Relaxed surfaces of Sr2Pt6Si (R-3m)

Miller indices refer to the conventional cell with roughly a = 5.9 Å, c = 16.6 Å. A slab's termination, or an adsorbate's site, needn't be the most stable one. Unless it was free, the lattice is the bulk crystal's, which may come from another functional.

A (0001) slab (18 Pt, 3 Si and 6 Sr atoms), relaxed in r2SCAN:
27
Lattice="5.7352 0 0 -2.8676 4.9668 0 0 0 30.7571" pbc="T T F"
Pt 0 1.673 7.768
Pt -1.419 4.13 7.768
Pt 1.419 4.13 7.768
Sr 2.868 1.656 8.617
Si 0 0 9.513
Sr 0 3.311 10.451
Pt 1.407 0.812 11.352
Pt 4.328 0.812 11.352
Pt 2.868 3.342 11.352
Pt -1.415 2.494 13.557
Pt 1.415 2.494 13.557
Pt 0 4.945 13.557
Sr 0 0 14.462
Si 0 3.311 15.379
Sr 2.868 1.656 16.295
Pt 0 1.677 17.2
Pt -1.415 4.128 17.2
Pt 1.415 4.128 17.2
Pt 1.461 0.843 19.405
Pt 4.275 0.843 19.405
Pt 2.868 3.28 19.405
Sr 0 3.311 20.306
Si 2.868 1.656 21.244
Sr 0 0 22.14
Pt -1.419 2.492 22.989
Pt 1.419 2.492 22.989
Pt 0 4.95 22.989
